Relaxed structures: I-42m Ag2ZnSnS4(001) on F-43m BN(100)

2 cells of Ag2ZnSnS4(001) on 10 of BN(100), with [1-10] along [02-1]; the film is strained by +4.7% and +4.7% in the plane and −6.4% along its normal. The learned potential PET-MAD placed the film on the substrate, for up to three pairs of terminations. DFT then relaxed up to 6 Å on each side of the interface, with the rest of the substrate held and the rest of the film rigid, and the same atoms of each slab alone.

The interface (16 Ag, 80 B, 80 N, 32 S, 8 Sn and 8 Zn atoms), relaxed in r2SCAN+rVV10:
224
Lattice="-2.5531 7.6592 0 -7.6592 -2.5531 0 0 0 50.4" pbc="T T F"
B -5.109 0.002 7.147
B -0.003 0.002 7.147
B -7.662 2.555 7.147
B -2.556 2.555 7.147
B -5.109 5.108 7.147
N -7.661 -1.284 7.531
N -5.107 -1.267 7.528
N -7.66 1.286 7.528
N -5.107 1.27 7.531
N -2.554 1.286 7.528
N -7.661 3.823 7.531
N -5.107 3.839 7.528
N -2.554 3.823 7.531
N -5.107 6.376 7.531
N -2.554 6.392 7.528
B -6.383 -1.276 8.435
B -3.828 -1.276 8.436
B -6.382 1.277 8.436
B -3.83 1.277 8.435
B -1.276 1.277 8.436
B -8.935 3.831 8.436
B -6.383 3.83 8.435
B -3.828 3.83 8.436
B -1.277 3.83 8.435
B -3.83 6.383 8.435
N -6.395 0 9.343
N -3.817 0 9.343
N -1.289 0 9.343
N -8.948 2.553 9.343
N -6.37 2.553 9.343
N -3.842 2.553 9.343
N -1.264 2.553 9.343
N -8.923 5.106 9.343
N -6.395 5.106 9.343
N -3.817 5.106 9.343
B -5.106 0 10.25
B 0 0 10.25
B -7.659 2.553 10.25
B -2.553 2.553 10.25
B -5.106 5.106 10.25
B -7.658 0.001 10.25
B -2.552 0.001 10.25
B -5.105 2.554 10.25
B -7.658 5.107 10.25
B -2.552 5.107 10.25
N -7.659 -1.276 11.139
N -5.106 -1.276 11.139
N -7.659 1.276 11.139
N -5.106 1.277 11.139
N -2.553 1.276 11.139
N -7.659 3.83 11.139
N -5.106 3.83 11.139
N -2.553 3.83 11.139
N -5.106 6.383 11.139
N -2.553 6.383 11.139
B -6.383 -1.276 12.042
B -3.83 -1.276 12.042
B -6.383 1.276 12.042
B -3.83 1.276 12.042
B -1.276 1.277 12.042
B -8.936 3.83 12.042
B -6.383 3.83 12.042
B -3.83 3.83 12.042
B -1.276 3.83 12.042
B -3.83 6.383 12.042
N -6.383 0 12.945
N -3.83 0 12.945
N -1.276 0 12.945
N -8.936 2.553 12.945
N -6.383 2.553 12.945
N -3.83 2.553 12.945
N -1.276 2.553 12.945
N -8.936 5.106 12.945
N -6.383 5.106 12.945
N -3.83 5.106 12.945
B -7.659 0 13.847
B -5.106 0 13.847
B -2.553 0 13.847
B 0 0 13.847
B -7.659 2.553 13.847
B -5.106 2.553 13.847
B -2.553 2.553 13.847
B -7.659 5.106 13.847
B -5.106 5.106 13.847
B -2.553 5.106 13.847
N -7.659 -1.276 14.75
N -5.106 -1.276 14.75
N -7.659 1.276 14.75
N -5.106 1.277 14.75
N -2.553 1.276 14.75
N -7.659 3.83 14.75
N -5.106 3.83 14.75
N -2.553 3.83 14.75
N -5.106 6.383 14.75
N -2.553 6.383 14.75
B -6.383 -1.276 15.653
B -3.83 -1.276 15.653
B -6.383 1.276 15.653
B -3.83 1.276 15.653
B -1.276 1.277 15.653
B -8.936 3.83 15.653
B -6.383 3.83 15.653
B -3.83 3.83 15.653
B -1.276 3.83 15.653
B -3.83 6.383 15.653
N -6.383 0 16.555
N -3.83 0 16.555
N -1.276 0 16.555
N -8.936 2.553 16.555
N -6.383 2.553 16.555
N -3.83 2.553 16.555
N -1.276 2.553 16.555
N -8.936 5.106 16.555
N -6.383 5.106 16.555
N -3.83 5.106 16.555
B -10.21 5.106 17.448
B -7.654 0.001 17.456
B -5.104 0.003 17.464
B -2.56 0.001 17.461
B -2.557 2.549 17.456
B -7.658 2.555 17.454
B -5.106 2.552 17.471
B -7.653 5.107 17.462
B -5.109 5.104 17.459
B -2.555 5.105 17.457
N -7.652 -1.284 18.349
N -7.657 3.817 18.349
N -2.549 6.392 18.343
N -5.101 -1.257 18.366
N -7.658 1.29 18.361
N -5.099 1.257 18.375
N -2.559 1.288 18.355
N -5.113 3.845 18.36
N -2.563 3.815 18.359
N -5.113 6.368 18.356
B -1.285 1.253 19.247
B -3.828 6.39 19.25
B -6.375 -1.304 19.263
B -6.371 1.319 19.278
B -3.811 1.28 19.323
B -8.924 3.841 19.26
B -6.392 3.833 19.302
B -3.853 3.802 19.289
B -1.29 3.834 19.258
B -6.375 6.38 19.312
N -1.292 -0.001 20.091
N -1.285 2.543 20.15
N -8.972 2.558 20.145
N -8.877 5.099 20.132
N -6.421 -0.002 20.189
N -3.708 -0.002 20.212
N -6.32 2.558 20.162
N -3.902 2.559 20.182
N -6.485 5.105 20.172
N -3.817 5.106 20.161
B -7.699 0.003 20.593
B -2.562 5.134 20.671
B -2.453 -0.079 20.924
B -5.111 2.573 20.929
B -7.684 5.131 20.955
Ag -5.168 0.098 22.125
S -2.185 -0.267 22.735
Ag -2.521 6.206 22.731
S -5.394 2.518 22.837
S -7.859 5.27 22.8
S -1.635 3.913 23.225
Zn -5.791 5.598 23.71
Sn -3.54 2.995 24.413
Zn -8.005 1.901 25.037
Sn -7.534 -2.147 25.07
S -4.496 4.977 25.521
S -6.782 0.176 25.846
S -2.977 1.229 25.884
S -8.137 3.957 25.948
Ag -4.92 0.73 27.41
Ag -1.09 2.003 27.41
Ag -6.196 4.556 27.41
Ag -2.366 5.836 27.41
S -4.315 -1.195 28.935
S -0.413 0.101 28.936
S -5.519 2.654 28.936
S -1.762 3.911 28.935
Zn -6.193 -1.826 30.254
Sn -2.364 -0.551 30.253
Sn -7.47 2.002 30.253
Zn -3.64 3.28 30.254
S -6.824 0.051 31.571
S -3.014 1.4 31.572
S -8.12 3.953 31.572
S -4.271 5.157 31.571
Ag -4.92 0.727 33.094
Ag -1.09 2.006 33.094
Ag -6.196 4.559 33.094
Ag -2.367 5.833 33.094
S -4.242 -1.176 34.621
S -0.485 0.082 34.619
S -5.591 2.635 34.619
S -1.689 3.93 34.621
Sn -6.193 -1.827 35.938
Zn -2.363 -0.55 35.938
Zn -7.47 2.003 35.938
Sn -3.64 3.279 35.938
S -6.843 0.123 37.256
S -2.994 1.327 37.256
S -8.1 3.88 37.256
S -4.29 5.229 37.256
Ag -4.92 0.73 38.778
Ag -1.09 2.003 38.779
Ag -6.196 4.556 38.779
Ag -2.366 5.836 38.778
S -4.322 -1.22 40.317
S -0.426 0.122 40.319
S -5.532 2.675 40.319
S -1.768 3.886 40.317
Sn -2.372 -0.554 41.644
Sn -7.478 1.999 41.644
Zn -6.2 -1.829 41.68
Zn -3.647 3.277 41.68
S -6.566 0.16 43.014
S -3.287 1.285 43.011
S -8.393 3.838 43.011
S -4.013 5.266 43.014
Ag -1.095 1.992 43.343
Ag -6.201 4.545 43.343

The slab of F-43m BN(100) alone (80 B and 80 N atoms), relaxed in r2SCAN+rVV10:
160
Lattice="-2.5531 7.6592 0 -7.6592 -2.5531 0 0 0 26.88" pbc="T T F"
B -5.109 0.002 6.734
B -0.003 0.002 6.734
B -7.662 2.555 6.734
B -2.556 2.555 6.734
B -5.109 5.108 6.734
N -7.661 -1.284 7.118
N -5.107 -1.267 7.115
N -7.66 1.286 7.115
N -5.107 1.27 7.118
N -2.554 1.286 7.115
N -7.661 3.823 7.118
N -5.107 3.839 7.115
N -2.554 3.823 7.118
N -5.107 6.376 7.118
N -2.554 6.392 7.115
B -6.383 -1.276 8.022
B -3.828 -1.276 8.023
B -6.382 1.277 8.023
B -3.83 1.277 8.022
B -1.276 1.277 8.023
B -8.935 3.831 8.023
B -6.383 3.83 8.022
B -3.828 3.83 8.023
B -1.277 3.83 8.022
B -3.83 6.383 8.022
N -6.395 0 8.929
N -3.817 0 8.93
N -1.289 0 8.929
N -8.948 2.553 8.929
N -6.37 2.553 8.93
N -3.842 2.553 8.929
N -1.264 2.553 8.93
N -8.923 5.106 8.93
N -6.395 5.106 8.929
N -3.817 5.106 8.93
B -7.658 0.001 9.837
B -5.106 0 9.836
B -2.552 0.001 9.837
B 0 0 9.836
B -7.659 2.553 9.836
B -5.105 2.554 9.837
B -2.553 2.553 9.836
B -7.658 5.107 9.837
B -5.106 5.106 9.836
B -2.552 5.107 9.837
N -7.659 -1.276 10.726
N -5.106 -1.276 10.726
N -7.659 1.276 10.726
N -5.106 1.277 10.726
N -2.553 1.276 10.726
N -7.659 3.83 10.726
N -5.106 3.83 10.726
N -2.553 3.83 10.726
N -5.106 6.383 10.726
N -2.553 6.383 10.726
B -6.383 -1.276 11.629
B -3.83 -1.276 11.629
B -6.383 1.276 11.629
B -3.83 1.276 11.629
B -1.276 1.277 11.629
B -8.936 3.83 11.629
B -6.383 3.83 11.629
B -3.83 3.83 11.629
B -1.276 3.83 11.629
B -3.83 6.383 11.629
N -6.383 0 12.531
N -3.83 0 12.531
N -1.276 0 12.531
N -8.936 2.553 12.531
N -6.383 2.553 12.531
N -3.83 2.553 12.531
N -1.276 2.553 12.531
N -8.936 5.106 12.531
N -6.383 5.106 12.531
N -3.83 5.106 12.531
B -7.659 0 13.434
B -5.106 0 13.434
B -2.553 0 13.434
B 0 0 13.434
B -7.659 2.553 13.434
B -5.106 2.553 13.434
B -2.553 2.553 13.434
B -7.659 5.106 13.434
B -5.106 5.106 13.434
B -2.553 5.106 13.434
N -7.659 -1.276 14.337
N -5.106 -1.276 14.337
N -7.659 1.276 14.337
N -5.106 1.277 14.337
N -2.553 1.276 14.337
N -7.659 3.83 14.337
N -5.106 3.83 14.337
N -2.553 3.83 14.337
N -5.106 6.383 14.337
N -2.553 6.383 14.337
B -6.383 -1.276 15.239
B -3.83 -1.276 15.239
B -6.383 1.276 15.239
B -3.83 1.276 15.239
B -1.276 1.277 15.239
B -8.936 3.83 15.239
B -6.383 3.83 15.239
B -3.83 3.83 15.239
B -1.276 3.83 15.239
B -3.83 6.383 15.239
N -6.383 0 16.142
N -3.83 0 16.142
N -1.276 0 16.142
N -8.936 2.553 16.142
N -6.383 2.553 16.142
N -3.83 2.553 16.142
N -1.276 2.553 16.142
N -8.936 5.106 16.142
N -6.383 5.106 16.142
N -3.83 5.106 16.142
B -7.659 0 17.044
B -5.106 -0.001 17.041
B -2.553 -0.001 17.044
B -5.106 2.55 17.044
B -7.659 2.554 17.042
B -2.553 2.554 17.042
B -7.659 5.104 17.044
B -5.106 5.107 17.042
B -2.553 5.1 17.044
B -2.553 7.656 17.042
N -7.659 -1.291 17.942
N -5.108 -1.264 17.943
N -7.659 1.291 17.944
N -5.109 1.26 17.947
N -2.553 1.29 17.943
N -7.66 3.815 17.947
N -5.111 3.842 17.943
N -2.554 3.814 17.95
N -5.109 6.37 17.946
N -2.552 6.391 17.944
B -6.383 -1.278 18.858
B -8.934 1.276 18.859
B -6.385 1.277 18.861
B -3.829 1.278 18.857
B -1.276 1.276 18.856
B -8.936 3.832 18.859
B -6.384 3.83 18.861
B -3.834 3.829 18.858
B -6.386 6.38 18.859
B -3.83 6.383 18.856
N -6.397 -0.002 19.763
N -3.819 0 19.761
N -1.292 -0.001 19.762
N -8.949 2.554 19.762
N -6.372 2.554 19.766
N -3.844 2.554 19.765
N -1.265 2.551 19.763
N -8.922 5.106 19.767
N -6.396 5.106 19.767
N -3.818 5.107 19.762
B -7.66 -0.001 20.164
B -2.556 0 20.163
B -5.107 2.555 20.166
B -7.659 5.106 20.168
B -2.554 5.107 20.162

The strained slab of I-42m Ag2ZnSnS4(001) alone (16 Ag, 32 S, 8 Sn and 8 Zn atoms), relaxed in r2SCAN+rVV10:
64
Lattice="-2.5531 7.6592 0 -7.6592 -2.5531 0 0 0 33.6" pbc="T T F"
Ag -4.976 0.529 6.509
Ag -2.423 5.635 6.51
S -0.609 0.157 6.888
S -5.715 2.71 6.886
S -1.681 3.455 6.888
S -6.788 6.008 6.887
Zn -2.422 -0.749 8.216
Zn -7.527 1.805 8.216
Sn -6.25 -2.025 8.255
Sn -3.698 3.081 8.255
S -6.885 -0.066 9.586
S -3.062 1.122 9.585
S -8.168 3.675 9.586
S -4.332 5.04 9.586
Ag -4.972 0.524 11.115
Ag -1.143 1.797 11.116
Ag -6.249 4.35 11.116
Ag -2.419 5.63 11.115
S -4.367 -1.401 12.641
S -0.465 -0.105 12.642
S -5.571 2.448 12.642
S -1.814 3.705 12.641
Zn -6.245 -2.032 13.96
Sn -2.416 -0.757 13.959
Sn -7.522 1.796 13.959
Zn -3.692 3.074 13.96
S -6.876 -0.155 15.277
S -3.066 1.194 15.278
S -8.172 3.747 15.278
S -4.323 4.951 15.277
Ag -4.972 0.521 16.8
Ag -1.142 1.8 16.8
Ag -6.248 4.353 16.8
Ag -2.419 5.627 16.8
S -4.295 -1.382 18.327
S -0.538 -0.124 18.325
S -5.644 2.429 18.325
S -1.742 3.724 18.327
Sn -6.245 -2.033 19.643
Zn -2.416 -0.756 19.644
Zn -7.522 1.797 19.644
Sn -3.692 3.073 19.643
S -6.895 -0.083 20.962
S -3.047 1.121 20.962
S -8.153 3.674 20.962
S -4.343 5.023 20.962
Ag -4.972 0.524 22.484
Ag -1.143 1.797 22.485
Ag -6.249 4.35 22.485
Ag -2.419 5.63 22.484
S -4.374 -1.427 24.023
S -0.479 -0.084 24.025
S -5.585 2.469 24.025
S -1.821 3.68 24.023
Zn -6.252 -2.035 25.386
Sn -2.425 -0.76 25.35
Sn -7.531 1.793 25.35
Zn -3.699 3.071 25.386
S -6.619 -0.046 26.72
S -3.34 1.079 26.716
S -8.446 3.632 26.716
S -4.065 5.06 26.72
Ag -1.147 1.785 27.049
Ag -6.253 4.338 27.049
